Relaxed surfaces of ScHf2Ga3 (Amm2)

Miller indices refer to the conventional cell with roughly a = 3.9 Å, b = 3.9 Å, c = 30.3 Å. A slab's termination, or an adsorbate's site, needn't be the most stable one. Unless it was free, the lattice is the bulk crystal's, which may come from another functional.

A (113) slab (24 Ga, 16 Hf and 8 Sc atoms), relaxed in r2SCAN with the first 24 atoms held:
48
Lattice="5.474 0 0 1.1768 15.6743 0 0 0 23.8069" pbc="T T F"
Ga 1.816 3.169 10.146
Ga 5.857 8.367 10.139
Ga 4.425 13.618 10.146
Hf 4.553 3.743 10.302
Sc 3.12 8.964 10.301
Sc 1.688 14.186 10.3
Hf 3.248 0.679 10.887
Hf 1.816 5.83 10.867
Hf 5.857 11.1 10.88
Ga 0.511 1.203 11.029
Ga 4.553 6.413 11.025
Ga 3.12 11.642 11.027
Ga 4.681 2.454 12.785
Ga 3.248 7.652 12.778
Ga 1.816 12.903 12.785
Hf 1.944 3.027 12.94
Sc 5.985 8.249 12.939
Sc 4.553 13.471 12.939
Hf 4.681 5.115 13.506
Hf 3.248 10.384 13.518
Hf 1.816 15.638 13.526
Ga 3.376 0.488 13.668
Ga 1.944 5.698 13.664
Ga 5.985 10.927 13.665
Ga 4.545 3.866 7.409
Ga 1.764 14.294 7.448
Ga 3.201 9.053 7.471
Sc 5.844 9.673 7.736
Sc 4.408 14.901 7.726
Hf 1.713 4.462 7.852
Ga 3.064 1.983 8.221
Ga 1.648 7.172 8.19
Hf 0.294 1.378 8.316
Hf 4.35 6.498 8.319
Hf 2.947 11.811 8.306
Ga 5.71 12.418 8.25
Hf 4.936 2.315 15.473
Ga 2.17 1.682 15.636
Ga 0.699 6.862 15.625
Sc 3.455 7.494 15.581
Ga 4.767 12.122 15.648
Sc 2.046 12.76 15.57
Hf 2.048 4.388 15.953
Hf 6.122 9.648 15.997
Hf 4.714 14.909 15.997
Ga 4.728 4.915 16.382
Ga 3.309 10.196 16.381
Ga 1.873 15.484 16.406

A (110) slab (48 Ga, 32 Hf and 16 Sc atoms), relaxed in r2SCAN:
96
Lattice="5.474 0 0 0 30.2567 0 0 0 24.569" pbc="T T F"
Ga 5.397 15.971 7.346
Ga 5.361 5.857 7.382
Ga 2.609 9.339 7.377
Ga 5.41 25.958 7.412
Ga 2.537 19.461 7.494
Ga 2.517 29.49 7.523
Sc 5.364 18.734 7.559
Sc 5.352 28.757 7.605
Hf 2.695 6.623 7.738
Hf 5.472 8.541 7.741
Hf 2.755 16.667 7.654
Hf 2.836 26.697 7.786
Ga 1.378 14.294 8.543
Ga 1.332 4.2 8.618
Ga 1.423 24.371 8.648
Ga 4.12 10.886 8.656
Ga 4.091 21.072 8.666
Ga 4.066 0.804 8.786
Sc 4.063 3.635 8.839
Sc 4.112 13.736 8.806
Hf 1.35 1.356 9.023
Hf 1.402 11.438 8.968
Hf 1.381 21.607 9.045
Hf 4.165 23.822 9.062
Hf 5.322 16.548 10.128
Hf 5.32 6.494 10.183
Hf 2.622 8.628 10.196
Ga 2.574 15.929 10.228
Ga 5.344 19.396 10.237
Hf 5.322 26.598 10.178
Ga 2.562 5.832 10.298
Ga 5.339 9.264 10.321
Sc 2.652 18.729 10.264
Sc 2.662 28.803 10.344
Ga 5.36 29.428 10.303
Ga 2.575 26.006 10.361
Hf 3.868 11.463 11.453
Sc 1.204 13.703 11.494
Ga 3.944 14.284 11.52
Hf 3.888 21.616 11.526
Hf 1.15 23.769 11.516
Hf 3.894 1.389 11.584
Sc 1.2 3.605 11.567
Ga 3.936 4.195 11.573
Ga 1.15 10.95 11.636
Ga 1.166 0.841 11.704
Ga 1.166 20.995 11.68
Ga 3.909 24.371 11.696
Ga 5.229 5.867 12.889
Ga 2.486 9.242 12.873
Ga 5.229 15.969 12.865
Ga 5.245 26.078 12.933
Hf 2.507 6.488 13.043
Hf 2.502 16.518 12.985
Sc 5.195 18.734 13.002
Ga 2.459 19.324 12.996
Ga 2.452 29.413 13.049
Hf 5.246 8.641 13.053
Hf 2.527 26.592 13.116
Sc 5.191 28.831 13.075
Ga 3.82 10.878 14.208
Sc 3.733 13.674 14.225
Ga 1.056 24.393 14.248
Ga 3.821 0.801 14.341
Sc 3.743 3.601 14.305
Ga 1.051 4.268 14.332
Ga 1.035 14.299 14.266
Ga 3.833 20.96 14.271
Hf 1.073 1.42 14.441
Hf 1.073 11.47 14.391
Hf 1.075 21.622 14.386
Hf 3.773 23.756 14.373
Hf 5.014 6.478 15.524
Hf 2.23 8.694 15.507
Hf 5.045 16.484 15.546
Hf 4.993 26.567 15.601
Sc 2.332 18.763 15.73
Ga 2.329 15.933 15.783
Sc 2.283 28.865 15.763
Ga 2.304 5.944 15.903
Ga 4.972 9.242 15.921
Ga 2.275 26.014 15.913
Ga 5.063 19.328 15.951
Ga 5.017 29.422 16.026
Hf 3.559 11.568 16.783
Hf 3.7 21.752 16.831
Hf 0.923 23.67 16.828
Hf 3.641 1.539 16.915
Sc 1.031 3.605 17.01
Sc 1.043 13.629 16.964
Ga 3.878 14.362 17.046
Ga 3.858 4.332 17.075
Ga 0.998 0.843 17.224
Ga 0.985 10.829 17.157
Ga 1.034 20.985 17.187
Ga 3.786 24.467 17.192

A (111) slab (24 Ga, 16 Hf and 8 Sc atoms), relaxed in r2SCAN with the first 18 atoms held:
48
Lattice="5.474 0 0 -1.4324 15.19 0 0 0 25.2865" pbc="T T F"
Ga 0.256 3.702 10.527
Ga 2.993 10.356 11.128
Sc 0.256 10.972 11.184
Hf 2.993 13.176 11.383
Ga 0.256 13.736 11.433
Ga 4.425 5.238 12.038
Hf 1.688 5.83 12.092
Hf 4.425 7.984 12.286
Ga 1.688 8.586 12.341
Ga 0.383 0.093 12.946
Sc 3.12 0.678 12.999
Hf 0.383 2.915 13.201
Ga 3.12 3.456 13.25
Ga 0.383 10.11 13.851
Sc 3.12 10.726 13.907
Hf 0.383 12.93 14.106
Ga 3.12 13.49 14.156
Ga 1.816 4.992 14.761
Ga 0.363 0.51 7.479
Sc 2.996 1.249 7.618
Ga 2.952 4.052 7.713
Hf 0.084 3.295 7.911
Ga 0.282 10.577 8.368
Sc 2.942 11.216 8.533
Ga 2.843 14.012 8.574
Hf 0.076 13.405 8.724
Ga 1.454 5.531 9.09
Ga 4.238 8.816 9.412
Hf 4.178 6.039 9.492
Hf 1.472 8.251 9.679
Ga 2.98 0.31 10.211
Sc 0.196 0.936 10.318
Hf 2.967 3.153 10.441
Hf 4.582 5.603 14.799
Hf 1.778 7.735 15.02
Ga 4.497 8.392 15.022
Sc 0.598 0.395 15.706
Hf 3.331 2.69 15.832
Ga 1.898 15.029 15.91
Ga 0.573 3.201 16.132
Sc 0.55 10.469 16.643
Hf 3.251 12.637 16.679
Ga 3.277 9.837 16.792
Ga 0.446 13.254 16.962
Hf 1.91 5.458 17.36
Hf 4.647 7.37 17.486
Ga 4.538 4.632 17.56
Ga 1.832 8.102 17.886
